Relaxed surfaces of Ti2CoPd5 (Cmcm)

Miller indices refer to the conventional cell with roughly a = 5.4 Å, b = 9.4 Å, c = 8.8 Å. A slab's termination, or an adsorbate's site, needn't be the most stable one. Unless it was free, the lattice is the bulk crystal's, which may come from another functional.

A (001) slab (4 Co, 20 Pd and 8 Ti atoms, net moment 3.4 μB), relaxed in PBEsol with the first 16 atoms held:
32
Lattice="5.3993 0 0 2.6996 4.701 0 0 0 30.106" pbc="T T F"
Pd 1.378 0.775 11.752
Pd 4.021 0.775 11.752
Pd 2.7 3.14 11.752
Ti 5.399 3.217 11.752
Ti 0 0 13.953
Co 2.7 0 13.953
Pd 1.35 2.351 13.953
Pd 4.049 2.351 13.953
Ti 2.7 1.484 16.153
Pd 5.399 1.561 16.153
Pd 4.078 3.926 16.153
Pd 6.721 3.926 16.153
Ti 0 0 18.354
Co 2.7 0 18.354
Pd 1.35 2.351 18.354
Pd 4.049 2.351 18.354
Pd 5.399 1.549 7.316
Pd 4.047 3.936 7.364
Pd 6.752 3.936 7.364
Ti 2.7 1.461 7.56
Co 2.7 0.027 9.506
Ti 5.399 0.017 9.481
Pd 4.063 2.369 9.565
Pd 6.736 2.369 9.565
Pd 1.375 0.761 20.54
Pd 4.024 0.761 20.54
Pd 2.7 3.121 20.569
Ti 5.399 3.148 20.702
Co 5.399 4.608 22.627
Ti 2.7 4.666 22.611
Pd 4.073 2.329 22.813
Pd 6.725 2.329 22.813

A (110) slab (6 Co, 30 Pd and 12 Ti atoms, net moment 4.3 μB), relaxed in PBEsol with the first 16 atoms held:
48
Lattice="5.4211 0 0 0 8.8034 0 0 0 27.9745" pbc="T T F"
Pd 2.718 2.201 12.032
Ti 0.101 2.201 12.053
Co 1.388 0 12.792
Pd 4.098 0 12.792
Co 1.388 4.402 12.792
Pd 4.098 4.402 12.792
Ti 2.675 6.603 13.531
Pd 0.058 6.603 13.552
Pd 1.402 2.201 14.324
Pd 4.11 2.201 14.356
Ti 0.043 0 15.133
Pd 2.754 0 15.133
Ti 0.043 4.402 15.133
Pd 2.754 4.402 15.133
Pd 1.398 6.603 15.911
Pd 4.106 6.603 15.942
Pd 5.344 2.201 7.38
Ti 2.813 2.201 7.536
Pd 1.384 4.446 8.084
Pd 1.384 8.76 8.084
Co 4.021 0.044 8.279
Co 4.021 4.358 8.279
Pd 2.832 6.603 8.706
Ti 5.417 6.603 8.887
Pd 1.404 2.201 9.653
Pd 4.113 2.201 9.711
Ti 2.725 4.428 10.386
Ti 2.725 8.777 10.386
Pd 0.045 4.404 10.469
Pd 0.045 8.802 10.469
Pd 1.382 6.603 11.237
Pd 4.09 6.603 11.199
Pd 0.028 2.201 16.708
Ti 2.833 2.201 16.849
Pd 1.378 0.005 17.461
Co 4.098 0.022 17.504
Pd 1.378 4.396 17.461
Co 4.098 4.38 17.504
Pd 2.779 6.603 18.199
Ti 5.403 6.603 18.333
Pd 1.468 2.201 19.12
Pd 4.176 2.201 19.065
Ti 2.869 4.431 19.556
Ti 2.869 8.774 19.556
Pd 0.05 4.448 19.829
Pd 0.05 8.757 19.829
Pd 1.443 6.603 20.594
Pd 4.114 6.603 20.631

A (010) slab (6 Co, 30 Pd and 12 Ti atoms, net moment 5.3 μB), relaxed in PBEsol with the first 16 atoms held:
48
Lattice="5.3993 0 0 0 8.8034 0 0 0 28.0939" pbc="T T F"
Pd 1.322 2.201 12.051
Pd 4.078 2.201 12.051
Co 0 0 12.826
Ti 2.7 0 12.826
Co 0 4.402 12.826
Ti 2.7 4.402 12.826
Pd 1.322 6.603 13.601
Pd 4.078 6.603 13.601
Ti 0 2.201 14.311
Pd 2.7 2.201 14.388
Pd 1.35 0 15.177
Pd 4.049 0 15.177
Pd 1.35 4.402 15.177
Pd 4.049 4.402 15.177
Pd 0 6.603 15.966
Ti 2.7 6.603 16.043
Pd 1.372 2.201 7.339
Pd 4.027 2.201 7.339
Co 2.7 0.094 8.221
Co 2.7 4.308 8.221
Ti 0 0.022 8.267
Ti 0 4.379 8.267
Pd 1.369 6.603 8.81
Pd 4.03 6.603 8.81
Ti 2.7 2.201 9.551
Pd 0 2.201 9.698
Pd 1.346 4.415 10.49
Pd 4.053 4.415 10.49
Pd 1.346 8.791 10.49
Pd 4.053 8.791 10.49
Ti 0 6.603 11.239
Pd 2.7 6.603 11.255
Pd 1.374 2.201 16.757
Pd 4.025 2.201 16.757
Co 2.7 0.011 17.523
Co 2.7 4.391 17.523
Ti 0 0.022 17.579
Ti 0 4.379 17.579
Pd 1.374 6.603 18.297
Pd 4.026 6.603 18.297
Ti 2.7 2.201 18.976
Pd 0 2.201 19.177
Pd 1.354 0.028 19.838
Pd 4.045 0.028 19.838
Pd 1.354 4.374 19.838
Pd 4.045 4.374 19.838
Ti 0 6.603 20.475
Pd 2.7 6.603 20.649

A (111) slab (6 Co, 30 Pd and 12 Ti atoms, net moment 4 μB), relaxed in PBEsol with the first 16 atoms held:
48
Lattice="5.4211 0 0 2.6888 9.9711 0 0 0 25.7624" pbc="T T F"
Pd 1.374 3.251 11.512
Pd 4.086 3.266 11.484
Co 1.388 0.588 11.831
Pd 4.098 0.588 11.831
Ti 2.732 5.574 11.831
Pd 5.443 5.574 11.831
Pd 4.091 7.897 12.15
Pd 6.799 7.882 12.178
Ti 2.675 2.184 13.517
Pd 5.479 2.175 13.535
Co 1.388 4.475 13.898
Pd 4.098 4.475 13.898
Ti 2.732 9.46 13.898
Pd 5.443 9.46 13.898
Pd 2.718 6.775 14.26
Ti 5.522 6.765 14.279
Pd 6.746 5.511 7.35
Pd 4.066 5.454 7.393
Pd 1.354 2.799 7.734
Pd 2.732 7.797 7.721
Co 4.08 2.784 7.934
Ti 5.347 7.692 7.929
Pd 1.395 0.108 7.976
Pd 4.104 0.161 8.015
Ti 5.404 4.375 9.307
Pd 2.742 4.385 9.413
Co 4.089 6.681 9.725
Ti 2.716 1.689 9.752
Pd 5.468 1.662 9.772
Pd 6.814 6.678 9.783
Ti 2.794 8.999 10.035
Pd 5.411 8.977 10.127
Pd 4.094 1.045 15.644
Pd 1.374 1.051 15.635
Pd 2.712 3.361 15.904
Pd 4.087 8.367 15.98
Ti 5.439 3.357 16.075
Co 6.798 8.369 16.058
Pd 6.845 5.696 16.302
Pd 4.115 5.686 16.365
Ti 8.049 9.903 17.557
Pd 5.479 9.926 17.721
Ti 5.583 7.345 17.781
Co 4.089 2.47 17.956
Pd 1.304 2.237 18.089
Pd 2.734 7.287 18.068
Ti 2.887 4.297 18.251
Pd 5.515 4.612 18.437
